Relaxed crystal structures

FeSi3 (P21/m), relaxed in r2SCAN:
{"group": "P2_1/m", "cell": {"a": 4.457, "b": 3.864, "c": 6.332, "beta": 92.26}, "sites": [["Fe", "2e", 0.149, 0.25, 0.1064], ["Si", "2e", 0.0131, 0.25, 0.7363], ["Si", "2e", 0.3468, 0.25, 0.4491], ["Si", "2e", 0.6493, 0.25, 0.052]]}

VFe2Al3 (P-3m1), relaxed in r2SCAN:
{"group": "P-3m1", "cell": {"a": 4.187, "c": 5.189}, "sites": [["V", "1a", 0, 0, 0], ["Fe", "2d", "1/3", "2/3", 0.183], ["Al", "2d", "1/3", "2/3", 0.709], ["Al", "1b", 0, 0, 0.5]]}

LiVFe2Si2 (P-3m1), relaxed in r2SCAN:
{"group": "P-3m1", "cell": {"a": 4, "c": 5.012}, "sites": [["V", "1a", 0, 0, 0], ["Fe", "2d", "1/3", "2/3", 0.1853], ["Si", "2d", "1/3", "2/3", 0.6997], ["Li", "1b", 0, 0, 0.5]]}

LiTaFe2Si2 (P-3m1), relaxed in r2SCAN:
{"group": "P-3m1", "cell": {"a": 4.106, "c": 5.497}, "sites": [["Ta", "1a", 0, 0, 0], ["Fe", "2d", "1/3", "2/3", 0.2123], ["Si", "2d", "1/3", "2/3", 0.7329], ["Li", "1b", 0, 0, 0.5]]}

TiFe2BeSi2 (C2/m), relaxed in r2SCAN:
{"group": "C2/m", "cell": {"a": 7.023, "b": 4.028, "c": 4.967, "beta": 95.8}, "sites": [["Ti", "2a", 0, 0, 0], ["Fe", "4i", 0.3542, 0, 0.2197], ["Be", "2c", 0, 0, 0.5], ["Si", "4i", 0.3123, 0, 0.7047]]}

Fe2BeSi3 (P-3m1), relaxed in r2SCAN:
{"group": "P-3m1", "cell": {"a": 3.872, "c": 4.68}, "sites": [["Si", "1a", 0, 0, 0], ["Fe", "2d", "1/3", "2/3", 0.1698], ["Si", "2d", "1/3", "2/3", 0.6661], ["Be", "1b", 0, 0, 0.5]]}

LiFeRhSi3 (P-3m1), relaxed in r2SCAN:
{"group": "P-3m1", "cell": {"a": 4.003, "c": 10.068}, "sites": [["Li", "1a", 0, 0, 0], ["Li", "1b", 0, 0, 0.5], ["Si", "2c", 0, 0, 0.2704], ["Fe", "2d", "1/3", "2/3", 0.3366], ["Rh", "2d", "1/3", "2/3", 0.8363], ["Si", "2d", "1/3", "2/3", 0.0866], ["Si", "2d", "1/3", "2/3", 0.5789]]}

Fe3Al4Si (P4/mmm), relaxed in r2SCAN:
{"group": "P4/mmm", "cell": {"a": 2.894, "c": 11.335}, "sites": [["Si", "1a", 0, 0, 0], ["Fe", "2h", 0.5, 0.5, 0.1167], ["Al", "2g", 0, 0, 0.2321], ["Al", "2h", 0.5, 0.5, 0.3848], ["Fe", "1b", 0, 0, 0.5]]}

Fe3Al4Si (P4/mmm), relaxed in PBEsol:
{"group": "P4/mmm", "cell": {"a": 2.893, "c": 11.34}, "sites": [["Si", "1a", 0, 0, 0], ["Fe", "2h", 0.5, 0.5, 0.1158], ["Al", "2g", 0, 0, 0.2315], ["Al", "2h", 0.5, 0.5, 0.3851], ["Fe", "1b", 0, 0, 0.5]]}

FeRu2Al4Si (P4/mmm), relaxed in r2SCAN:
{"group": "P4/mmm", "cell": {"a": 3.013, "c": 11.385}, "sites": [["Si", "1a", 0, 0, 0], ["Ru", "2h", 0.5, 0.5, 0.124], ["Al", "2g", 0, 0, 0.2464], ["Al", "2h", 0.5, 0.5, 0.3884], ["Fe", "1b", 0, 0, 0.5]]}

Fe3Be2Si3 (P4/mmm), relaxed in PBEsol:
{"group": "P4/mmm", "cell": {"a": 2.781, "c": 10.03}, "sites": [["Si", "1a", 0, 0, 0], ["Fe", "2h", 0.5, 0.5, 0.133], ["Be", "2g", 0, 0, 0.2371], ["Si", "2h", 0.5, 0.5, 0.3656], ["Fe", "1b", 0, 0, 0.5]]}

FeCo2Be3Si2 (P4/mmm), relaxed in r2SCAN:
{"group": "P4/mmm", "cell": {"a": 2.752, "c": 9.882}, "sites": [["Be", "1a", 0, 0, 0], ["Co", "2h", 0.5, 0.5, 0.1271], ["Be", "2g", 0, 0, 0.2293], ["Si", "2h", 0.5, 0.5, 0.3645], ["Fe", "1b", 0, 0, 0.5]]}

Fe6Be3Ga2Si5 (P4/mmm), relaxed in PBEsol:
{"group": "P4/mmm", "cell": {"a": 2.84, "c": 20.761}, "sites": [["Si", "1a", 0, 0, 0], ["Fe", "2h", 0.5, 0.5, 0.0635], ["Be", "2g", 0, 0, 0.1144], ["Si", "2h", 0.5, 0.5, 0.1751], ["Fe", "2g", 0, 0, 0.2363], ["Ga", "2h", 0.5, 0.5, 0.3051], ["Si", "2g", 0, 0, 0.3867], ["Fe", "2h", 0.5, 0.5, 0.437], ["Be", "1b", 0, 0, 0.5]]}

Fe2RuBe2Si3 (P4/mmm), relaxed in r2SCAN:
{"group": "P4/mmm", "cell": {"a": 2.844, "c": 10.212}, "sites": [["Si", "1a", 0, 0, 0], ["Fe", "2h", 0.5, 0.5, 0.1302], ["Be", "2g", 0, 0, 0.2306], ["Si", "2h", 0.5, 0.5, 0.3559], ["Ru", "1b", 0, 0, 0.5]]}

Fe2OsBe2Si3 (P4/mmm), relaxed in r2SCAN:
{"group": "P4/mmm", "cell": {"a": 2.866, "c": 10.18}, "sites": [["Si", "1a", 0, 0, 0], ["Fe", "2h", 0.5, 0.5, 0.1302], ["Be", "2g", 0, 0, 0.2313], ["Si", "2h", 0.5, 0.5, 0.3553], ["Os", "1b", 0, 0, 0.5]]}

Fe5OsBe4Si6 (P4/mmm), relaxed in r2SCAN:
{"group": "P4/mmm", "cell": {"a": 3.985, "c": 10.158}, "sites": [["Si", "1a", 0, 0, 0], ["Si", "1c", 0.5, 0.5, 0], ["Fe", "4i", 0, 0.5, 0.1314], ["Be", "2g", 0, 0, 0.2326], ["Be", "2h", 0.5, 0.5, 0.232], ["Si", "4i", 0, 0.5, 0.3587], ["Fe", "1b", 0, 0, 0.5], ["Os", "1d", 0.5, 0.5, 0.5]]}

Fe5OsBe4Si6 (P4/mmm), relaxed in PBEsol:
{"group": "P4/mmm", "cell": {"a": 3.992, "c": 10.125}, "sites": [["Si", "1a", 0, 0, 0], ["Si", "1c", 0.5, 0.5, 0], ["Fe", "4i", 0, 0.5, 0.131], ["Be", "2g", 0, 0, 0.2332], ["Be", "2h", 0.5, 0.5, 0.2328], ["Si", "4i", 0, 0.5, 0.3588], ["Fe", "1b", 0, 0, 0.5], ["Os", "1d", 0.5, 0.5, 0.5]]}

Fe5RuBe4Si6 (I4/mmm), relaxed in r2SCAN:
{"group": "I4/mmm", "cell": {"a": 3.973, "c": 20.317}, "sites": [["Fe", "2a", 0, 0, 0], ["Ru", "2b", 0, 0, 0.5], ["Si", "8g", 0, 0.5, 0.0702], ["Be", "4e", 0, 0, 0.1335], ["Be", "4e", 0, 0, 0.3662], ["Fe", "8g", 0, 0.5, 0.1842], ["Si", "4e", 0, 0, 0.25]]}

Fe2OsBe2Si3 (P4/mmm), relaxed in r2SCAN:
{"group": "P4/mmm", "cell": {"a": 2.862, "c": 20.371}, "sites": [["Os", "1a", 0, 0, 0], ["Si", "2h", 0.5, 0.5, 0.0752], ["Fe", "2g", 0, 0, 0.1375], ["Be", "2h", 0.5, 0.5, 0.1911], ["Si", "2g", 0, 0, 0.2524], ["Fe", "2h", 0.5, 0.5, 0.3136], ["Be", "2g", 0, 0, 0.3666], ["Si", "2h", 0.5, 0.5, 0.4276], ["Os", "1b", 0, 0, 0.5]]}

Fe8OsBe6Si9 (Cmmm), relaxed in r2SCAN:
{"group": "Cmmm", "cell": {"a": 11.889, "b": 3.965, "c": 10.129}, "sites": [["Os", "2a", 0, 0, 0], ["Fe", "4g", 0.3317, 0, 0], ["Si", "8o", 0.1722, 0, 0.1379], ["Si", "4l", 0, 0.5, 0.1412], ["Be", "4k", 0, 0, 0.2648], ["Be", "8o", 0.3342, 0, 0.2675], ["Fe", "8o", 0.1669, 0, 0.3679], ["Fe", "4l", 0, 0.5, 0.3682], ["Si", "2d", 0, 0, 0.5], ["Si", "4h", 0.333, 0, 0.5]]}
